Relaxed structures from a DFT study of interstitial H near the interface of Si3N4 on Si(001)

They can include metastable forms and reference structures, such as a clean host or a free molecule. Learned potentials proposed many of the starting structures, and made any amorphous part.

A periodic cell (H19N72Si163, charge -1), relaxed in r2SCAN:
254
Lattice="11.5491 0 0 0 11.5491 0 0.5542 0.4135 28.1478" pbc="T T T"
N 6.865 3.559 0.04
N 11.404 5.009 0.094
H 0.128 5.967 0.285
N 6.627 10.647 0.251
Si 6.621 8.938 0.41
N 4.162 0.151 0.549
N 4.046 4 0.471
Si 9.714 0.457 0.785
Si 9.895 4.567 0.944
Si 9.678 8.458 0.912
Si 2.499 3.472 1.137
Si 5.644 3.836 1.217
Si 2.557 11.495 1.229
Si 2.969 7.73 1.437
Si 5.638 11.435 1.447
Si 5.335 7.86 1.971
Si 9.948 2.376 2.206
Si 2.147 5.673 2.366
Si 9.76 6.387 2.363
Si 9.597 10.193 2.456
Si 5.959 1.953 2.595
Si 2.166 9.642 2.605
Si 2.272 1.805 2.689
Si 5.913 5.746 2.656
Si 5.685 9.815 3.127
Si 8.024 2.171 3.73
Si 0.181 6.062 3.697
Si 0.195 2.157 3.772
Si 7.92 6.028 3.833
Si 0.073 9.88 3.756
Si 3.95 5.748 3.957
Si 7.843 9.883 4.006
Si 4.119 1.956 4.08
Si 3.765 9.805 4.323
Si 0.177 4.112 5.111
Si 0.153 7.931 5.145
Si 0.147 0.233 5.186
Si 7.945 4.064 5.159
Si 7.9 0.302 5.261
Si 3.935 7.722 5.34
Si 7.853 7.895 5.262
Si 4.016 3.92 5.366
Si 3.96 0.186 5.564
Si 9.84 4.053 6.545
Si 9.812 0.205 6.626
Si 2.03 4.035 6.601
Si 6.015 4.032 6.584
Si 5.923 7.849 6.61
Si 2.003 7.858 6.628
Si 9.806 7.869 6.572
Si 1.964 0.238 6.728
Si 6.001 0.206 6.704
Si 9.808 5.955 7.95
Si 1.998 2.172 8.034
Si 5.969 2.157 8.009
Si 9.817 2.161 7.955
Si 2.034 5.946 7.978
Si 5.958 5.941 7.969
Si 2.047 9.783 7.986
Si 5.962 9.767 7.982
Si 9.801 9.782 7.964
Si 3.991 2.163 9.31
Si 7.904 2.159 9.338
Si 3.996 5.965 9.292
Si 7.879 5.956 9.32
Si 7.875 9.749 9.347
Si 4.006 9.784 9.309
Si 11.667 2.166 9.405
Si 11.698 5.943 9.359
Si 11.705 9.757 9.37
Si 4.006 0.191 10.602
Si 7.883 0.189 10.615
Si 11.705 0.179 10.653
Si 3.986 4.081 10.69
Si 7.872 4.078 10.729
Si 7.864 7.827 10.745
Si 4.004 7.855 10.702
Si 11.701 4.081 10.775
Si 11.715 7.828 10.761
Si 5.94 0.228 11.927
Si 2.099 0.207 11.969
Si 5.903 4.093 12.049
Si 9.785 11.674 11.983
Si 2.105 4.09 12.112
Si 9.782 4.085 12.113
Si 2.111 7.837 12.128
Si 5.908 7.834 12.101
Si 9.785 7.79 12.118
Si 5.874 2.133 13.314
Si 9.797 2.064 13.274
Si 2.067 9.858 13.337
Si 5.969 9.874 13.278
Si 2.141 2.108 13.358
Si 9.785 9.761 13.366
Si 2.136 5.94 13.611
Si 5.873 5.92 13.564
Si 9.791 5.929 13.608
Si 7.844 2.024 14.529
Si 11.722 2.022 14.593
Si 4.042 10.021 14.573
Si 7.851 9.738 14.682
Si 11.701 9.778 14.718
Si 4.021 2.199 14.793
Si 7.8 5.853 14.927
Si 11.757 5.929 14.993
Si 4.022 5.932 15.121
Si 7.844 11.722 15.919
Si 4.121 8.224 15.978
Si 11.637 11.725 16.021
Si 4.01 0.28 16.119
Si 7.867 3.746 16.074
Si 11.72 3.79 16.092
Si 7.763 7.87 16.154
Si 11.837 7.98 16.248
Si 3.997 3.813 16.572
H 9.608 9.787 17.12
Si 9.677 0.678 17.28
Si 9.8 3.153 17.274
Si 9.738 8.3 17.306
Si 2.358 8.678 17.397
Si 6.023 11.706 17.38
Si 1.994 11.783 17.394
Si 5.904 8.537 17.473
Si 6.172 3.228 17.635
Si 1.815 3.307 17.724
N 6.07 10.142 18.181
N 2.115 10.245 18.254
N 6.271 1.561 18.433
N 1.641 1.638 18.469
N 2.77 7.426 18.539
N 5.651 7.383 18.744
H 6.393 6.695 18.836
N 9.819 3.999 18.856
N 6.66 4.342 18.933
N 1.346 4.524 18.924
H 11.585 7.166 18.888
H 6.801 10.108 18.904
N 4.026 5.095 19.425
Si 4.177 6.829 19.409
N 11.136 9.882 19.422
Si 9.932 11.146 19.391
Si 1.354 7.321 19.534
Si 9.824 8.705 19.61
Si 8.238 4.064 19.654
Si 11.344 4.242 19.749
Si 1.246 10.142 19.789
Si 0.797 1.36 20.039
N 8.755 10.07 20.108
N 10.684 0.868 20.194
Si 6.423 1.69 20.194
Si 5.385 4.309 20.183
Si 2.478 4.88 20.257
H 10.063 1.643 20.401
N 1.63 8.721 20.538
N 7.85 2.599 20.57
N 0.53 2.92 20.64
N 5.124 2.715 20.691
N 1.748 6.319 20.807
H 4.01 10.284 20.818
N 1.598 11.529 20.797
N 9.297 7.744 20.967
H 6.145 8.654 21.014
N 8.412 5.022 21.077
N 4.152 7.164 21.178
N 10.964 5.05 21.26
N 6.003 0.565 21.464
Si 2.576 7.716 21.526
H 6.527 5.796 21.628
Si 8.362 9.213 21.596
N 5.786 5.109 21.657
Si 9.607 6.137 21.679
N 6.634 9.219 21.706
N 3.096 4.356 21.799
N 4 10.394 21.834
Si 8.339 3.542 21.963
Si 11.272 3.467 22.032
Si 4.909 1.795 22.149
Si 4.281 5.69 22.205
Si 2.673 11.463 22.219
N 3.192 1.566 22.346
N 9.82 2.722 22.34
Si 5.713 10.578 22.251
H 11.587 8.77 22.514
Si 2.52 3.089 22.832
H 11.038 11.526 22.8
N 11.303 7.949 23.036
N 2.403 8.065 23.106
N 0.837 3.02 23.206
N 9.003 9.539 23.198
N 9.302 6.387 23.407
N 8.026 3.741 23.663
N 8.242 0.92 23.837
N 5.457 2.035 23.811
Si 9.815 8.065 23.833
N 2.115 10.827 23.79
N 10.906 11.505 23.81
Si 9.141 2.368 23.872
N 4.193 5.9 23.899
Si 1.1 7.422 23.933
N 6.059 10.851 23.93
N 1.343 5.773 24.084
H 4.445 7.905 24.173
Si 9.238 11.059 24.184
Si 2.696 9.232 24.306
Si 6.607 0.87 24.437
N 3.072 3.498 24.383
Si 8.395 5.257 24.433
H 0.575 5.27 24.517
N 4.341 8.822 24.596
Si 2.808 5.181 24.744
Si 12.007 2.727 24.835
N 7.014 6.14 24.786
Si 0.816 11.523 24.767
Si 5.477 5.559 24.983
N 10.301 2.491 25.051
Si 4.459 2.754 25.078
Si 5.688 9.689 25.163
N 1.409 8.432 25.318
N 1.309 1.467 25.53
N 10.096 8.396 25.543
N 7.119 8.697 25.649
N 5.203 4.097 25.816
N 11.954 4.061 25.903
N 8.814 10.824 25.861
N 9.111 4.839 25.977
N 11.9 10.705 26.142
N 6.603 0.977 26.192
Si 10.309 3.692 26.241
Si 11.643 9.028 26.242
N 3.937 1.647 26.296
Si 6.771 7.106 26.256
Si 8.705 9.178 26.26
N 2.803 5.348 26.483
N 5.195 6.523 26.474
N 4.889 10.486 26.455
Si 2.327 1.684 26.935
Si 5.064 0.54 26.966
H 4.259 9.879 26.961
Si 4.445 5.101 27.056
Si 8.013 11.895 27.058
Si 1.422 4.56 27.157
H 10.274 3.262 27.637
Si 8.555 5.12 27.62
N 7.752 6.606 27.551
H 6.213 8.788 27.608
Si 11.998 11.056 27.819
N 9.056 1.335 27.873
N 2.096 3.17 27.924
H 8.308 7.343 27.977
N 8.802 8.969 28.005
N 11.594 9.234 28.017
N 2.036 11.864 28.001
H 7.761 3.005 28.137
H 3.24 8.342 28.132

A periodic cell (H19N72Si163, charge -1), relaxed in r2SCAN:
254
Lattice="11.5491 0 0 0 11.5491 0 0.5542 0.4135 28.1478" pbc="T T T"
N 6.87 3.527 0.032
Si 6.541 8.966 0.008
N 11.421 4.994 0.095
N 6.593 10.658 0.136
H 0.092 5.978 0.208
N 4.039 3.91 0.467
N 4.165 0.232 0.567
Si 9.736 0.452 0.773
Si 9.933 4.545 0.972
Si 9.7 8.475 0.972
Si 2.481 3.428 1.132
Si 5.644 3.794 1.21
Si 2.556 11.492 1.214
Si 2.809 7.706 1.311
Si 5.653 11.418 1.406
Si 5.204 7.837 1.521
Si 9.973 2.356 2.21
Si 2.125 5.645 2.332
Si 9.77 6.384 2.367
Si 5.882 5.813 2.493
Si 9.63 10.21 2.484
Si 5.995 1.915 2.577
Si 2.166 9.619 2.565
Si 2.265 1.778 2.695
Si 5.714 9.674 2.917
Si 8.04 2.155 3.721
Si 0.185 6.048 3.693
Si 0.203 2.139 3.785
Si 7.872 6.043 3.761
Si 0.101 9.877 3.76
Si 3.965 5.766 3.878
Si 7.822 9.845 3.947
Si 4.142 1.924 4.048
Si 3.84 9.726 4.211
Si 0.182 4.103 5.105
Si 7.928 4.074 5.111
Si 0.168 7.919 5.136
Si 0.164 0.215 5.191
Si 7.89 0.264 5.224
Si 7.851 7.88 5.234
Si 4.045 3.922 5.294
Si 3.949 7.693 5.313
Si 4.003 0.114 5.487
Si 9.826 4.055 6.514
Si 9.808 7.855 6.548
Si 9.807 0.174 6.599
Si 2.062 4.027 6.56
Si 6.018 4.025 6.557
Si 2.021 7.843 6.609
Si 5.93 7.833 6.595
Si 2.012 0.198 6.686
Si 6.008 0.182 6.683
Si 9.809 2.147 7.916
Si 9.811 5.946 7.934
Si 2.037 2.15 7.985
Si 5.973 2.143 7.98
Si 2.052 5.929 7.957
Si 5.965 5.927 7.956
Si 2.065 9.763 7.974
Si 5.969 9.751 7.973
Si 9.803 9.764 7.95
Si 7.906 2.146 9.318
Si 11.684 2.148 9.35
Si 4.005 2.152 9.297
Si 7.885 5.945 9.311
Si 11.71 5.93 9.337
Si 4.006 5.954 9.285
Si 7.881 9.737 9.34
Si 4.017 9.772 9.306
Si 11.714 9.743 9.352
Si 4.014 0.182 10.598
Si 7.888 0.181 10.608
Si 11.713 0.173 10.629
Si 3.996 4.069 10.682
Si 7.878 4.065 10.716
Si 11.713 4.06 10.743
Si 4.012 7.844 10.699
Si 7.869 7.817 10.74
Si 11.724 7.815 10.748
Si 5.946 0.22 11.928
Si 2.101 0.203 11.963
Si 5.911 4.085 12.045
Si 9.797 11.67 11.973
Si 2.109 4.08 12.1
Si 9.794 4.072 12.093
Si 2.116 7.831 12.124
Si 5.915 7.828 12.102
Si 9.793 7.784 12.109
Si 5.879 2.127 13.316
Si 9.806 2.061 13.271
Si 2.071 9.853 13.337
Si 5.971 9.867 13.285
Si 2.144 2.103 13.357
Si 9.794 9.755 13.361
Si 2.139 5.932 13.606
Si 5.879 5.914 13.564
Si 9.799 5.92 13.596
Si 7.852 2.022 14.53
Si 11.728 2.029 14.601
Si 4.042 10.016 14.584
Si 7.859 9.734 14.684
Si 11.706 9.775 14.724
Si 4.023 2.198 14.798
Si 7.809 5.848 14.926
Si 11.759 5.928 14.99
Si 4.025 5.93 15.122
Si 7.851 11.72 15.923
Si 4.117 8.22 15.994
Si 11.64 11.727 16.023
Si 4.012 0.282 16.129
Si 7.87 3.743 16.078
Si 11.722 3.8 16.105
Si 7.771 7.866 16.162
Si 11.844 7.974 16.259
Si 3.998 3.817 16.58
H 9.619 9.781 17.129
Si 9.682 0.677 17.29
Si 9.8 3.158 17.287
Si 9.746 8.294 17.321
Si 2.357 8.678 17.421
Si 6.032 11.708 17.388
Si 1.99 11.796 17.402
Si 5.907 8.533 17.485
Si 6.177 3.226 17.648
Si 1.815 3.338 17.746
N 6.077 10.142 18.183
N 2.104 10.252 18.257
N 6.288 1.558 18.448
N 1.629 1.663 18.465
N 2.771 7.462 18.594
H 6.38 6.687 18.842
N 5.656 7.397 18.771
N 9.811 4.01 18.868
N 6.653 4.345 18.943
H 6.798 10.107 18.915
N 1.347 4.557 18.954
H 11.609 7.225 18.97
N 11.14 9.885 19.448
Si 9.933 11.148 19.407
N 4.022 5.126 19.453
Si 4.18 6.861 19.456
Si 1.377 7.374 19.626
Si 9.832 8.709 19.626
Si 8.231 4.075 19.672
Si 11.34 4.262 19.761
Si 1.254 10.163 19.806
Si 0.788 1.377 20.037
N 8.754 10.073 20.125
N 10.672 0.881 20.203
Si 6.424 1.689 20.215
Si 5.37 4.308 20.192
Si 2.475 4.925 20.295
H 10.047 1.659 20.384
N 7.834 2.623 20.605
N 0.506 2.932 20.644
N 1.665 8.776 20.607
N 5.111 2.705 20.688
H 4.04 10.353 20.833
N 1.601 11.562 20.771
N 1.775 6.367 20.885
N 9.297 7.754 20.983
H 6.127 8.652 21.045
N 8.405 5.05 21.085
N 4.175 7.188 21.229
N 10.964 5.07 21.271
N 6 0.557 21.486
H 6.524 5.797 21.606
Si 2.617 7.797 21.637
Si 8.352 9.209 21.606
N 5.792 5.101 21.666
Si 9.609 6.15 21.688
N 6.627 9.216 21.732
N 3.106 4.357 21.815
N 3.995 10.401 21.854
Si 11.259 3.479 22.041
Si 8.307 3.588 21.992
Si 4.88 1.781 22.141
Si 4.294 5.696 22.227
Si 2.626 11.444 22.236
N 3.174 1.558 22.348
Si 5.7 10.569 22.287
N 9.791 2.773 22.37
H 11.62 8.794 22.547
Si 2.514 3.083 22.834
H 11.004 11.561 22.795
N 11.322 7.964 23.049
N 0.826 3.01 23.207
N 2.449 8.139 23.224
N 8.969 9.526 23.231
N 9.298 6.407 23.417
N 8.003 3.8 23.703
N 2.003 10.811 23.715
N 8.225 0.942 23.842
N 5.446 2.024 23.799
Si 9.834 8.072 23.835
N 10.859 11.542 23.804
Si 9.117 2.402 23.894
N 4.232 5.898 23.922
Si 1.131 7.418 23.945
N 1.387 5.755 24.023
H 4.579 8.068 23.979
N 6.085 10.821 23.989
Si 9.219 11.074 24.172
Si 6.598 0.881 24.434
N 3.076 3.494 24.382
H 0.61 5.246 24.427
Si 8.399 5.317 24.477
Si 2.692 9.286 24.61
Si 2.826 5.179 24.733
N 4.398 8.775 24.674
Si 0.787 11.496 24.74
Si 11.994 2.712 24.834
N 7.046 6.28 24.89
Si 5.497 5.618 25.027
N 10.281 2.508 25.067
Si 4.468 2.765 25.061
Si 5.62 9.741 25.274
N 1.33 8.264 25.407
N 1.278 1.444 25.537
N 10.063 8.365 25.562
N 5.241 4.106 25.796
N 11.964 4.067 25.883
H 2.755 10.102 25.854
N 8.803 10.831 25.852
N 9.126 4.881 26.011
N 11.843 10.665 26.118
N 6.607 1.031 26.182
Si 10.324 3.723 26.238
N 3.934 1.659 26.283
N 7.02 8.816 26.276
Si 11.636 8.977 26.271
Si 6.779 7.056 26.447
Si 8.819 9.217 26.355
N 2.821 5.315 26.48
N 5.212 6.483 26.59
N 4.925 10.507 26.61
H 3.983 10.137 26.743
Si 2.314 1.669 26.915
Si 8.024 0.399 27.022
Si 5.08 0.603 26.989
Si 1.43 4.546 27.144
Si 4.445 5.034 27.069
H 10.288 3.269 27.628
Si 8.594 5.078 27.679
N 7.801 6.575 27.701
Si 11.997 11.041 27.787
N 9.06 1.343 27.886
N 2.074 3.147 27.919
H 2.971 8.303 28.035
N 11.59 9.234 28.041
N 2.037 11.85 27.985
H 7.761 2.972 28.117
H 8.396 7.315 28.066
N 8.834 9.005 28.072

A periodic cell (H19N72Si163, charge +1), relaxed in r2SCAN:
254
Lattice="11.5491 0 0 0 11.5491 0 0.5542 0.4135 28.1478" pbc="T T T"
N 6.875 3.521 0.022
Si 6.568 8.953 0.007
N 11.444 4.99 0.134
N 6.567 10.637 0.112
H 0.064 5.988 0.198
N 4.045 3.907 0.463
N 4.171 0.223 0.567
Si 9.726 0.45 0.789
Si 9.929 4.538 0.982
Si 9.725 8.461 0.957
Si 2.51 3.361 1.117
Si 5.656 3.775 1.206
Si 2.569 11.486 1.21
Si 5.663 11.409 1.403
Si 5.305 7.812 1.574
Si 2.941 7.594 1.767
Si 9.968 2.357 2.213
Si 2.041 5.538 2.345
Si 9.765 6.38 2.365
Si 5.923 5.775 2.511
Si 9.64 10.199 2.472
Si 6.005 1.907 2.579
Si 2.161 9.645 2.627
Si 2.263 1.751 2.714
Si 5.747 9.687 2.939
Si 8.044 2.157 3.728
Si 0.147 6.045 3.726
Si 0.195 2.137 3.789
Si 7.893 6.041 3.786
Si 0.083 9.879 3.787
Si 3.978 5.853 3.867
Si 4.15 1.947 4.047
Si 7.849 9.853 3.962
Si 3.879 9.768 4.244
Si 0.168 4.093 5.123
Si 7.932 4.072 5.122
Si 0.163 0.223 5.207
Si 7.903 0.274 5.234
Si 0.168 7.923 5.156
Si 7.86 7.887 5.245
Si 4.013 3.957 5.279
Si 3.962 7.742 5.353
Si 4.015 0.159 5.512
Si 6.004 4.053 6.54
Si 9.818 4.052 6.533
Si 9.81 0.18 6.616
Si 2.049 4.041 6.567
Si 5.948 7.849 6.617
Si 2.019 7.852 6.626
Si 9.809 7.856 6.565
Si 2.014 0.206 6.695
Si 6.023 0.196 6.694
Si 9.809 2.15 7.931
Si 9.811 5.947 7.945
Si 2.038 2.158 7.99
Si 5.964 2.165 7.972
Si 2.051 5.936 7.968
Si 5.966 5.935 7.964
Si 2.068 9.774 7.984
Si 5.975 9.768 7.986
Si 9.806 9.768 7.961
Si 4.004 2.161 9.299
Si 7.898 2.162 9.316
Si 7.885 5.948 9.318
Si 11.709 5.936 9.345
Si 4.007 5.96 9.29
Si 7.886 9.744 9.349
Si 4.02 9.778 9.312
Si 11.686 2.157 9.356
Si 11.716 9.749 9.36
Si 4.014 0.19 10.598
Si 7.884 0.193 10.602
Si 11.715 0.181 10.629
Si 3.996 4.074 10.685
Si 7.877 4.071 10.722
Si 11.715 4.065 10.749
Si 4.013 7.849 10.703
Si 7.869 7.82 10.743
Si 11.725 7.821 10.752
Si 5.946 0.226 11.925
Si 2.102 0.207 11.96
Si 5.911 4.088 12.047
Si 9.794 11.679 11.965
Si 2.11 4.083 12.102
Si 9.795 4.075 12.096
Si 2.117 7.833 12.125
Si 5.915 7.83 12.103
Si 9.793 7.785 12.11
Si 5.88 2.128 13.314
Si 9.805 2.062 13.268
Si 2.071 9.858 13.331
Si 5.973 9.872 13.277
Si 2.145 2.104 13.355
Si 9.791 9.762 13.351
Si 2.14 5.934 13.605
Si 5.878 5.914 13.563
Si 9.8 5.921 13.596
Si 7.851 2.021 14.528
Si 11.726 2.023 14.593
Si 4.044 10.022 14.573
Si 7.86 9.739 14.675
Si 11.704 9.78 14.712
Si 4.024 2.193 14.791
Si 7.809 5.847 14.92
Si 11.761 5.926 14.988
Si 4.025 5.927 15.118
Si 7.849 11.719 15.921
Si 4.121 8.221 15.974
Si 11.641 11.725 16.02
Si 4.013 0.28 16.125
Si 7.87 3.743 16.074
Si 11.72 3.792 16.094
Si 7.769 7.867 16.144
Si 11.839 7.98 16.244
Si 3.998 3.806 16.571
H 9.61 9.789 17.13
Si 9.681 0.679 17.282
Si 9.8 3.152 17.277
Si 9.739 8.3 17.302
Si 2.359 8.679 17.395
Si 6.029 11.699 17.385
Si 1.992 11.786 17.398
Si 5.908 8.531 17.465
Si 6.175 3.218 17.638
Si 1.812 3.308 17.727
N 6.075 10.133 18.181
N 2.111 10.245 18.258
N 6.284 1.55 18.448
N 1.629 1.639 18.478
N 2.772 7.432 18.548
N 5.66 7.375 18.74
H 6.386 6.665 18.8
N 9.813 3.995 18.868
N 6.657 4.334 18.94
N 1.345 4.525 18.936
H 11.583 7.175 18.901
H 6.811 10.097 18.898
N 4.026 5.097 19.436
Si 4.184 6.831 19.403
N 11.13 9.888 19.44
Si 9.927 11.154 19.399
Si 1.355 7.328 19.538
Si 9.823 8.71 19.607
Si 8.234 4.064 19.663
Si 11.339 4.247 19.752
Si 1.244 10.146 19.788
Si 0.785 1.365 20.044
N 8.747 10.074 20.117
N 10.672 0.868 20.226
Si 6.425 1.683 20.206
Si 5.38 4.3 20.184
Si 2.478 4.889 20.26
H 10.05 1.653 20.393
N 7.834 2.614 20.606
N 1.632 8.729 20.55
N 5.114 2.703 20.693
N 0.514 2.924 20.653
N 1.752 6.328 20.817
N 1.594 11.533 20.804
H 4.001 10.226 20.87
N 9.3 7.755 20.98
H 6.13 8.654 21.031
N 8.398 5.043 21.08
N 4.165 7.17 21.182
N 10.959 5.065 21.265
N 5.999 0.556 21.495
Si 2.587 7.72 21.521
H 6.524 5.791 21.602
Si 8.35 9.209 21.588
N 5.79 5.097 21.667
Si 9.6 6.144 21.671
N 6.624 9.208 21.73
N 3.098 4.372 21.813
N 3.993 10.387 21.88
Si 11.256 3.485 22.037
Si 8.305 3.583 21.985
Si 4.893 1.791 22.142
Si 4.292 5.702 22.207
Si 2.659 11.47 22.216
Si 5.707 10.566 22.275
N 3.179 1.57 22.359
N 9.792 2.774 22.375
H 11.597 8.735 22.448
Si 2.511 3.101 22.828
H 11.029 11.565 22.783
N 11.312 7.961 23.037
N 2.42 8.066 23.11
N 0.827 3.037 23.213
N 8.966 9.53 23.223
N 9.288 6.41 23.409
N 7.997 3.8 23.703
N 8.23 0.935 23.844
N 5.45 2.028 23.805
Si 9.82 8.074 23.812
N 2.102 10.832 23.797
N 10.895 11.516 23.793
Si 9.112 2.406 23.893
N 4.221 5.942 23.918
Si 1.107 7.419 23.918
N 6.057 10.815 23.99
N 1.36 5.779 24.094
H 4.433 7.918 24.249
Si 9.233 11.071 24.159
Si 2.668 9.242 24.3
Si 6.596 0.875 24.426
N 3.086 3.518 24.373
H 0.593 5.263 24.512
Si 8.396 5.317 24.468
Si 2.828 5.192 24.741
N 4.296 8.815 24.707
Si 11.989 2.732 24.832
Si 0.799 11.527 24.755
N 7.045 6.289 24.892
Si 5.497 5.63 25.013
N 10.282 2.5 25.067
Si 4.476 2.786 25.054
N 1.405 8.425 25.313
Si 5.561 9.767 25.272
N 1.297 1.469 25.522
N 10.102 8.38 25.542
N 5.247 4.127 25.789
N 8.819 10.827 25.842
N 11.953 4.067 25.906
N 9.125 4.883 26.005
N 11.883 10.704 26.133
N 6.594 1.004 26.176
Si 10.309 3.711 26.243
Si 11.661 9.026 26.24
N 3.939 1.715 26.301
N 6.989 8.829 26.281
Si 8.831 9.215 26.337
Si 6.775 7.061 26.444
N 2.82 5.323 26.491
N 4.778 10.572 26.528
N 5.194 6.51 26.582
Si 2.319 1.684 26.912
H 3.99 10.082 26.925
Si 5.061 0.631 26.987
Si 8.019 11.932 27.013
Si 4.45 5.041 27.066
Si 1.428 4.548 27.158
H 3.315 8.06 27.427
H 10.253 3.248 27.628
Si 8.596 5.077 27.671
N 7.796 6.575 27.695
H 2.765 8.461 27.762
Si 12.003 11.06 27.809
N 9.048 1.317 27.893
N 2.07 3.143 27.924
N 11.622 9.227 28.017
N 2.059 11.845 27.974
H 7.77 2.967 28.108
H 8.398 7.306 28.063
N 8.852 8.997 28.051
